Relaxed structures: In0.625Ga0.375As0.125P0.875/In0.3125Ga0.6875As0.9375P0.0625 on In0.8125Ga0.1875P(001)

Each layer is strained to the substrate's lattice, and an alloy is one quasirandom cell.

Bulk In0.3125Ga0.6875As0.9375P0.0625, strained in its (001) plane (15 As, 11 Ga, 5 In and 1 P atoms), relaxed in r2SCAN+rVV10:
32
Lattice="8.2038 0 0 0 8.2038 0 0 0 11.5045" pbc="T T T"
In 4.11 0.042 0.719
In 8.194 0.026 0.73
In 4.109 4.066 0.72
Ga 8.201 4.067 0.731
As 1.965 3.999 2.19
As 2.057 0.097 2.281
As 6.235 4.11 2.258
As 6.145 8.19 2.348
Ga 2.038 2.068 3.671
Ga 6.164 2.065 3.671
In 2.082 6.129 3.703
Ga 6.126 6.135 3.727
As 4.089 2.07 5.041
As 0.012 2.054 5.058
P 4.194 6.141 5.143
As 8.118 6.153 5.16
Ga 4.106 4.12 6.436
Ga 4.106 8.192 6.438
Ga 0 0.032 6.469
Ga 0 4.074 6.467
As 6.16 0.094 7.815
As 6.149 4.011 7.791
As 2.056 4.111 7.843
As 2.041 8.195 7.867
Ga 6.162 2.069 9.249
Ga 2.04 2.067 9.25
Ga 2.029 6.135 9.272
In 6.176 6.14 9.28
As 4.113 2.055 10.582
As 8.187 2.138 10.674
As 4.003 6.156 10.697
As 0.096 6.056 10.792

A superlattice of the two layers (26 As, 24 Ga, 24 In and 22 P atoms), relaxed in r2SCAN:
96
Lattice="8.2038 0 0 0 8.2038 0 0 0 34.3025" pbc="T T T"
Ga 4.117 4.153 0.621
In 0.01 4.096 0.666
In 0.006 8.199 0.733
Ga 4.116 8.15 0.67
P 6.045 0.01 2.061
As 6.055 4.087 2.081
As 2.169 4.202 2.108
P 2.173 8.106 2.092
In 2.104 2.008 3.549
Ga 2.102 6.206 3.531
In 6.109 2.003 3.609
In 6.134 6.197 3.579
P 0.136 6.173 4.894
P 0.019 2.041 5.014
P 3.99 6.171 4.953
P 4.089 2.043 5.1
In 0.052 4.144 6.458
In 4.059 4.152 6.48
In 0.052 8.17 6.479
In 4.061 8.162 6.499
P 6.148 4.216 7.909
P 6.149 8.095 7.907
P 2.064 0.002 8.031
P 2.064 4.103 8.034
Ga 2.083 2.042 9.304
In 6.112 2.046 9.281
Ga 2.072 6.163 9.281
Ga 6.117 6.163 9.264
P 8.198 6.171 10.456
P 0.106 2.03 10.572
P 4.088 6.172 10.624
P 3.985 2.03 10.742
In 0.044 4.141 11.933
Ga 4.049 4.14 11.933
In 0.034 8.158 12.01
Ga 4.052 8.16 12.044
As 6.053 4.11 13.299
P 6.063 8.191 13.334
As 2.143 4.215 13.458
P 2.122 8.088 13.485
In 6.138 2.026 14.825
In 2.06 2.024 14.886
Ga 2.071 6.182 14.916
In 6.136 6.173 14.863
P 4.127 2.037 16.32
P 8.172 2.138 16.346
P 0.084 6.068 16.279
P 4.015 6.171 16.269
In 4.114 4.112 17.736
Ga 8.197 4.113 17.699
In 8.188 8.187 17.727
In 4.115 8.198 17.771
As 1.952 4.029 19.171
As 6.248 4.14 19.25
As 2.04 0.077 19.285
As 6.16 8.172 19.364
Ga 2.029 2.079 20.632
Ga 6.17 2.076 20.64
In 2.074 6.126 20.715
Ga 6.133 6.133 20.739
As 0.012 2.059 22.03
As 4.085 2.073 22.002
P 4.193 6.14 22.133
As 8.117 6.151 22.163
Ga 0 0.039 23.442
Ga 0 4.068 23.446
Ga 4.103 4.115 23.408
Ga 4.103 8.197 23.408
As 6.16 0.095 24.779
As 6.149 4.008 24.756
As 2.052 4.107 24.81
As 2.038 8.196 24.833
Ga 2.032 2.066 26.205
Ga 6.165 2.068 26.203
Ga 2.019 6.132 26.233
In 6.18 6.138 26.24
As 4.11 2.057 27.51
As 8.185 2.136 27.632
As 3.999 6.15 27.636
As 0.093 6.053 27.763
In 4.107 0.047 29.132
In 8.193 0.03 29.198
In 4.106 4.057 29.151
Ga 8.2 4.056 29.201
As 1.984 3.984 30.64
As 2.082 0.107 30.712
As 6.21 4.096 30.701
As 6.114 8.198 30.773
Ga 2.077 2.058 32.13
Ga 6.127 2.054 32.121
In 2.12 6.134 32.114
Ga 6.085 6.14 32.13
As 0.008 2.029 33.427
As 8.11 6.167 33.458
As 4.094 2.056 33.571
P 4.198 6.148 33.601
